Relaxed surfaces of LaCsCo2Ni2As4 (P-4m2)

Miller indices refer to the conventional cell with roughly a = 4.0 Å, c = 12.8 Å. A slab's termination, or an adsorbate's site, needn't be the most stable one. Unless it was free, the lattice is the bulk crystal's, which may come from another functional.

A (102) slab (32 As, 16 Co, 8 Cs, 8 La and 16 Ni atoms), relaxed in r2SCAN with the first 28 atoms held:
80
Lattice="7.8601 0 0 0.0071 15.2388 0 0 0 29.4698" pbc="T T F"
La 3.926 9.158 12.424
La 7.857 9.158 12.424
Co 3.925 5.688 12.629
Co 7.855 5.688 12.629
As 1.96 6.788 13.291
As 5.89 6.788 13.291
As 3.923 3.606 13.669
As 7.853 3.606 13.669
Co 1.961 11.614 13.903
Co 5.891 11.614 13.903
Cs 1.956 0.525 14.107
Cs 5.886 0.525 14.107
Ni 1.958 4.687 14.319
Ni 5.888 4.687 14.319
As 3.926 12.682 14.546
As 7.857 12.682 14.546
As 1.96 9.5 14.924
As 5.89 9.5 14.924
Ni 3.925 10.588 15.579
Ni 7.855 10.588 15.579
La 3.923 7.13 15.791
La 7.853 7.13 15.791
Co 3.921 3.661 15.996
Co 7.851 3.661 15.996
As 1.956 4.761 16.658
As 5.886 4.761 16.658
As 3.919 1.579 17.036
As 7.849 1.579 17.036
As 1.965 13.434 8.208
As 5.895 13.434 8.208
Ni 3.93 14.15 9.012
Ni 7.86 14.15 9.012
La 3.93 11.267 9.106
La 7.86 11.267 9.106
As 1.964 8.901 9.538
As 5.894 8.901 9.538
Co 3.929 7.785 9.766
Co 7.859 7.785 9.766
As 3.929 5.561 10.335
As 7.859 5.561 10.335
Cs 1.961 2.581 10.514
Cs 5.891 2.581 10.514
Co 1.966 13.627 10.56
Co 5.896 13.627 10.56
Ni 1.964 6.72 10.935
Ni 5.894 6.72 10.935
As 3.93 14.689 11.219
As 7.86 14.689 11.219
As 1.965 11.491 11.568
As 5.895 11.491 11.568
Ni 3.928 12.581 12.221
Ni 7.858 12.581 12.221
Co 1.958 9.558 17.261
Co 5.888 9.558 17.261
Cs 1.961 13.638 17.492
Cs 5.891 13.638 17.492
Ni 1.95 2.669 17.69
Ni 5.88 2.669 17.69
As 3.924 10.554 17.955
As 7.854 10.554 17.955
As 1.955 7.402 18.135
As 5.885 7.402 18.135
Ni 3.921 8.426 18.928
Ni 7.851 8.426 18.928
Co 3.923 1.649 19.328
Co 7.854 1.649 19.328
La 3.928 5.059 19.346
La 7.858 5.059 19.346
As 1.959 2.718 20.028
As 5.889 2.718 20.028
Co 1.955 7.332 20.351
Co 5.885 7.332 20.351
As 3.932 14.755 20.416
As 7.862 14.755 20.416
Ni 1.959 0.502 20.459
Ni 5.889 0.502 20.459
Cs 1.96 11.165 21.014
Cs 5.89 11.165 21.014
As 3.921 7.754 21.291
As 7.851 7.754 21.291

A (001) slab (8 As, 4 Co, 2 Cs, 2 La and 4 Ni atoms), relaxed in r2SCAN:
20
Lattice="5.5604 0 0 0 5.5554 0 0 0 29.4353" pbc="T T F"
Cs 2.78 0 8.502
As 0 0.001 10.596
As 2.78 2.778 10.595
Co 4.17 4.167 11.85
Co 1.39 1.389 11.85
Ni 4.169 1.388 11.867
Ni 1.391 4.168 11.867
As 2.78 0 13.137
As 0 2.778 13.132
La 0 0 14.717
La 2.78 2.777 14.718
As 2.78 0 16.303
As 0 2.778 16.298
Ni 1.389 1.389 17.568
Co 4.17 1.388 17.585
Co 1.39 4.166 17.585
Ni 4.171 4.165 17.569
As 0 0 18.84
As 2.78 2.777 18.839
Cs 0 2.777 20.933

A (101) slab (24 As, 12 Co, 6 Cs, 6 La and 12 Ni atoms), relaxed in r2SCAN with the first 20 atoms held:
60
Lattice="7.8601 0 0 3.9336 13.634 0 0 0 26.757" pbc="T T F"
As 5.89 12.318 11.953
As 9.82 12.318 11.953
As 3.923 6.296 12.193
As 7.853 6.296 12.193
Ni 3.925 13.533 12.319
Ni 7.855 13.533 12.319
Ni 5.888 7.504 12.556
Ni 9.818 7.504 12.556
Cs 1.956 3.418 13.379
Cs 5.886 3.418 13.379
La 3.923 10.235 13.379
La 7.853 10.235 13.379
Co 5.888 12.981 14.205
Co 9.818 12.981 14.205
Co 3.921 6.924 14.434
Co 7.851 6.924 14.434
As 3.919 0.541 14.564
As 7.849 0.541 14.564
As 5.886 8.153 14.804
As 9.816 8.153 14.804
As 5.877 13.249 8.222
As 9.808 13.247 8.224
As 3.918 8.023 8.303
As 7.848 8.019 8.302
Ni 3.909 0.512 8.809
Ni 7.839 0.514 8.809
Ni 5.883 8.699 9.049
Ni 9.812 8.698 9.049
Cs 1.955 4.876 9.295
Cs 5.885 4.876 9.296
La 3.91 11.236 9.4
La 7.839 11.233 9.395
Co 1.946 0.45 10.431
Co 5.877 0.451 10.431
Co 3.912 8.144 10.694
Co 7.842 8.143 10.694
As 3.911 1.656 10.766
As 7.842 1.656 10.766
As 5.878 9.347 11.182
As 9.807 9.347 11.182
As 5.887 11.131 15.593
As 9.817 11.131 15.593
As 3.916 5.172 15.951
As 7.846 5.172 15.95
Ni 3.922 12.348 16.058
Ni 7.852 12.349 16.057
Ni 1.95 6.411 16.36
Ni 5.88 6.411 16.36
La 3.925 9.195 17.377
La 7.855 9.196 17.379
Cs 1.951 1.849 17.466
Cs 5.881 1.849 17.466
Co 5.886 11.71 17.731
Co 9.816 11.71 17.731
Co 3.916 6.224 17.969
Co 7.846 6.225 17.969
As 3.921 12.332 18.533
As 7.851 12.334 18.532
As 5.88 7.187 18.645
As 9.81 7.187 18.645

A (103) slab (32 As, 16 Co, 8 Cs, 8 La and 16 Ni atoms), relaxed in r2SCAN with the first 36 atoms held:
80
Lattice="7.8601 0 0 3.9407 17.5911 0 0 0 27.1301" pbc="T T F"
Co 3.928 6.244 11.639
Co 7.858 6.244 11.639
As 5.897 12.181 11.705
As 9.827 12.181 11.705
As 3.934 15.376 11.943
As 7.864 15.376 11.943
Cs 1.96 0.893 12.102
Cs 5.89 0.893 12.102
La 3.93 9.689 12.102
La 7.86 9.689 12.102
As 3.926 4.002 12.261
As 7.857 4.002 12.261
As 1.963 7.197 12.499
As 5.893 7.197 12.499
Ni 3.932 13.123 12.555
Ni 7.862 13.123 12.555
Ni 1.961 4.938 13.107
Ni 5.891 4.938 13.107
Co 5.895 11.817 14.023
Co 9.825 11.817 14.023
Co 3.925 3.61 14.555
Co 7.855 3.61 14.555
As 5.893 9.547 14.621
As 9.823 9.547 14.621
As 3.93 12.742 14.859
As 7.86 12.742 14.859
La 3.926 7.055 15.019
La 7.857 7.055 15.019
Cs 5.897 15.851 15.019
Cs 9.827 15.851 15.019
As 3.923 1.368 15.178
As 7.853 1.368 15.178
As 1.96 4.563 15.416
As 5.89 4.563 15.416
Ni 3.928 10.489 15.472
Ni 7.858 10.489 15.472
Co 5.901 17.009 8.616
Co 9.831 17.009 8.616
As 5.901 14.723 8.801
As 9.831 14.723 8.801
As 3.925 0.491 9.025
As 7.855 0.491 9.025
Cs 1.965 3.635 9.062
Cs 5.895 3.635 9.062
As 5.902 10.041 9.181
As 9.832 10.041 9.181
Co 3.936 8.927 9.254
Co 7.866 8.927 9.254
La 3.938 12.416 9.325
La 7.868 12.416 9.325
As 3.938 6.638 9.365
As 7.868 6.638 9.365
Ni 3.936 15.735 9.628
Ni 7.866 15.735 9.628
Ni 1.974 7.629 10.19
Ni 5.904 7.629 10.19
Co 5.899 14.459 11.13
Co 9.829 14.459 11.13
Ni 1.955 2.299 16.026
Ni 5.885 2.299 16.026
Co 5.892 9.031 16.946
Co 9.822 9.031 16.946
Co 3.924 1.016 17.462
Co 7.854 1.016 17.462
La 3.927 4.253 17.832
La 7.857 4.253 17.832
As 1.96 6.633 17.845
As 5.89 6.633 17.845
Ni 3.926 7.693 17.766
Ni 7.856 7.693 17.766
As 3.926 9.993 17.776
As 7.856 9.993 17.776
Cs 5.894 13.052 18.034
Cs 9.824 13.052 18.034
As 3.935 16.318 18.129
As 7.865 16.318 18.129
As 1.959 1.945 18.353
As 5.889 1.945 18.353
Ni 5.9 17.28 18.356
Ni 9.83 17.28 18.356

A (112) slab (24 As, 12 Co, 6 Cs, 6 La and 12 Ni atoms), relaxed in r2SCAN:
60
Lattice="5.5554 0 0 0 14.1901 0 0 0 31.0608" pbc="T T F"
As 2.703 2.507 8.107
As 2.782 10.855 8.436
Cs 5.528 5.022 8.503
La 0.006 12.217 9.065
Co 1.458 1 9.173
Ni 4.04 1.045 9.151
Co 1.55 9.198 9.533
Ni 4.01 9.297 9.59
As 2.774 13.461 9.816
As 2.833 7.321 9.983
As 5.534 1.638 10.747
As 0.022 9.553 11.177
Cs 2.775 3.919 11.551
Ni 1.372 14.093 11.578
Co 4.167 14.081 11.59
Ni 1.418 7.77 11.798
Co 4.191 7.77 11.812
La 2.782 11.013 11.784
As 5.553 12.384 12.367
As 0.014 6.057 12.526
As 2.771 0.522 13.337
As 2.795 8.378 13.608
Cs 5.554 2.752 14.211
Co 1.391 13.029 14.151
Ni 4.171 13.026 14.152
Co 1.397 6.64 14.326
Ni 4.18 6.642 14.325
La 0.005 9.85 14.287
As 2.781 11.319 14.951
As 2.787 4.942 15.132
As 0.009 13.635 15.928
As 0.004 7.258 16.108
Ni 1.403 11.935 16.734
Co 4.175 11.938 16.734
Cs 2.776 1.635 16.848
La 2.783 8.727 16.772
Co 4.168 5.548 16.908
Ni 1.393 5.551 16.907
As 0.017 10.2 17.451
As 5.549 3.865 17.723
As 2.791 12.52 18.533
As 2.776 6.193 18.692
Co 1.414 10.807 19.247
La 0.004 7.565 19.275
Ni 4.196 10.808 19.261
Cs 5.553 0.468 19.508
Co 1.389 4.496 19.47
Ni 4.15 4.484 19.481
As 2.799 9.024 19.882
As 2.756 2.749 20.312
As 0.055 11.256 21.076
As 5.552 5.116 21.243
Ni 1.232 9.28 21.47
Co 4.327 9.379 21.527
Ni 1.263 3.342 21.908
Co 4.236 3.387 21.886
La 2.784 6.36 21.994
As 0.004 7.723 22.624
Cs 2.75 13.555 22.556
As 5.481 1.88 22.951

A (113) slab (40 As, 20 Co, 10 Cs, 10 La and 20 Ni atoms), relaxed in r2SCAN:
100
Lattice="5.5554 0 0 0 30.9843 0 0 0 28.0945" pbc="T T F"
Cs 2.797 6.403 7.849
As 0.017 11.539 8.528
As 2.783 27.141 8.476
As 2.714 1.903 9.102
As 5.47 17.192 9.109
Co 1.553 25.307 9.241
Co 4.336 9.737 9.325
Ni 4.015 25.405 9.324
La 0.004 28.378 9.348
As 0.04 7.784 9.424
Ni 1.238 9.786 9.363
La 2.783 12.762 9.413
As 2.847 23.403 9.365
Cs 2.736 19.666 9.744
Ni 4.037 0.283 9.938
Co 1.478 0.244 9.959
Ni 1.266 15.644 10.003
Co 4.231 15.592 10.022
Cs 5.534 4.046 10.299
As 2.779 29.405 10.31
As 5.552 13.807 10.415
As 0.027 25.319 10.925
As 2.786 9.766 10.983
Ni 1.408 23.438 11.196
Co 4.207 23.443 11.221
Co 1.415 7.882 11.297
Ni 4.181 7.902 11.288
As 5.533 0.536 11.62
As 0.015 21.602 11.593
As 2.791 6.058 11.677
As 2.753 15.961 11.684
La 2.785 26.642 11.785
La 0.005 11.079 11.873
Ni 1.382 29.694 12.155
Co 4.159 29.675 12.173
Co 1.388 14.112 12.264
Ni 4.155 14.133 12.255
As 0.005 27.886 12.637
As 2.782 12.32 12.74
Cs 2.76 2.544 12.845
Cs 5.54 18.068 12.766
As 2.794 23.702 13.067
As 0.014 8.154 13.16
Co 1.39 21.87 13.468
Ni 4.188 21.869 13.47
Ni 1.41 6.324 13.566
Co 4.161 6.326 13.565
As 2.778 20.08 13.989
La 0.004 25.04 14.019
As 2.773 29.972 14.017
As 5.55 4.535 14.075
La 2.781 9.468 14.073
As 0 14.428 14.104
Co 1.384 28.182 14.527
Ni 4.188 28.183 14.526
Ni 1.41 12.639 14.623
Co 4.168 12.637 14.625
As 2.792 26.354 14.932
As 0.016 10.805 15.026
Cs 5.538 0.979 15.246
Cs 2.762 16.439 15.327
As 0.005 22.188 15.353
As 2.783 6.621 15.455
Ni 1.378 20.374 15.838
Co 4.166 20.395 15.829
Co 1.381 4.832 15.918
Ni 4.159 4.813 15.937
La 2.783 23.429 16.22
La 0.007 7.865 16.307
As 5.531 18.546 16.409
As 0.013 28.45 16.415
As 2.755 2.987 16.471
As 2.792 12.905 16.5
Ni 1.404 26.606 16.805
Co 4.193 26.626 16.795
Co 1.429 11.064 16.871
Ni 4.185 11.069 16.897
As 0.009 24.742 17.109
As 2.804 9.188 17.167
As 2.774 20.701 17.678
As 0 5.102 17.782
Cs 2.756 30.462 17.794
Co 4.255 3.279 18.133
Co 1.453 18.916 18.071
Ni 4.043 18.864 18.09
Ni 1.259 3.24 18.154
Cs 5.513 14.841 18.349
La 2.781 6.129 18.744
As 0.069 11.104 18.727
La 0.006 21.746 18.68
Ni 4.016 24.723 18.73
As 2.818 26.724 18.668
Ni 1.237 9.102 18.768
Co 1.559 24.771 18.767
Co 4.33 9.2 18.852
As 5.491 1.62 18.99
As 2.692 17.315 18.984
As 0.005 7.366 19.616
As 2.795 22.97 19.564
Cs 0.02 28.1 20.246

A (113) slab (40 As, 20 Co, 10 Cs, 10 La and 20 Ni atoms), relaxed in r2SCAN with the first 42 atoms held:
100
Lattice="5.5554 0 0 0 30.9843 0 0 0 29.799" pbc="T T F"
Cs 0 1.01 12.557
Cs 2.778 16.503 12.557
As 2.778 6.674 12.876
As 0 22.166 12.876
Co 1.389 4.844 13.356
Ni 4.167 4.856 13.364
Ni 1.389 20.348 13.364
Co 4.167 20.336 13.356
As 2.778 12.972 13.6
As 0 28.464 13.6
La 0 8.008 13.728
La 2.778 23.5 13.728
As 2.778 3.044 13.856
As 0 18.536 13.856
Co 1.389 11.172 14.1
Ni 4.167 11.16 14.092
Ni 1.389 26.653 14.092
Co 4.167 26.665 14.1
As 2.778 9.342 14.58
As 0 24.834 14.58
Cs 0 15.006 14.9
Cs 2.778 30.498 14.9
As 0 5.177 15.219
As 2.778 20.669 15.219
Co 4.167 3.347 15.699
Ni 1.389 3.359 15.707
Co 1.389 18.839 15.699
Ni 4.167 18.851 15.707
As 0 11.475 15.943
As 2.778 26.967 15.943
La 2.778 6.511 16.071
La 0 22.003 16.071
As 0 1.547 16.199
As 2.778 17.04 16.199
Ni 1.389 9.664 16.435
Co 4.167 9.676 16.443
Co 1.389 25.168 16.443
Ni 4.167 25.156 16.435
As 0 7.845 16.923
As 2.778 23.337 16.923
Cs 2.778 13.509 17.242
Cs 0 29.001 17.242
As 2.773 9.977 8.145
As 2.701 15.826 8.841
Co 1.543 8.159 8.96
Ni 4.01 8.265 9.04
La 0.004 11.229 8.976
As 2.844 6.267 9.155
Co 1.453 14.148 9.598
Ni 4.041 14.198 9.586
Cs 5.516 18.206 9.64
As 2.772 12.334 9.918
Cs 2.774 2.802 9.98
As 2.775 23.88 10.452
As 0.02 8.222 10.644
Ni 1.406 6.362 10.995
Co 4.191 6.372 11.026
Co 1.548 22.064 11.239
As 2.738 29.888 11.194
As 5.534 14.507 11.262
Ni 3.994 22.116 11.28
La 0.009 25.146 11.335
La 2.778 9.575 11.442
As 0 4.554 11.48
As 2.797 20.134 11.486
Co 4.165 12.64 11.771
Ni 1.374 12.656 11.767
Co 1.483 28.176 11.923
Ni 4.054 28.215 11.918
As 0 10.835 12.231
As 2.784 26.338 12.235
As 2.778 3.684 17.569
As 0.006 19.166 17.564
Ni 1.276 17.289 17.881
Co 4.261 17.328 17.876
Co 1.387 1.879 18.028
Ni 4.152 1.863 18.032
As 2.778 9.965 18.318
As 0.019 25.369 18.313
La 0 4.944 18.357
As 2.756 0.012 18.537
La 2.787 20.358 18.465
Ni 1.217 23.387 18.52
As 5.515 15.616 18.605
Co 4.326 23.439 18.561
Co 1.413 8.146 18.773
Ni 4.184 8.157 18.804
As 2.799 6.297 19.155
As 5.554 21.623 19.347
Cs 5.552 11.715 19.82
As 5.549 2.185 19.881
Ni 1.264 0.321 20.213
Co 4.23 0.37 20.201
Cs 2.739 27.297 20.157
As 0.067 8.251 20.645
La 2.782 3.288 20.824
Ni 1.233 6.252 20.759
Co 4.321 6.358 20.84
As 5.48 29.676 20.958
As 5.551 4.54 21.654
